Relaxed point defects in DyCu2Si2 (I4/mmm)

Each is one defect in a periodic cell, named by the atoms that it adds and removes. Nearby atoms may have rearranged, and its site needn't be the most stable one. Unless it was free, the lattice is the bulk crystal's, which may come from another functional.

One interstitial H atom (Cu4Dy2HSi4), relaxed in LDA with the lattice free:
11
Lattice="3.9383 3.9253 0.0037 3.9386 -3.9256 -0.004 -1.969 1.958 -4.848" pbc="T T T"
H 0.002 2.193 -4.044
Si 3.936 0.037 -3.755
Si 3.942 3.83 -3.752
Cu 1.967 0.022 -2.512
Cu 3.943 1.933 -2.456
Cu 1.973 3.954 -2.518
Cu -0.006 1.889 -2.425
Si 1.959 -1.947 -1.232
Si 1.977 1.99 -1.25
Dy 3.952 -0.013 -0.098
Dy 3.925 3.91 -0.081
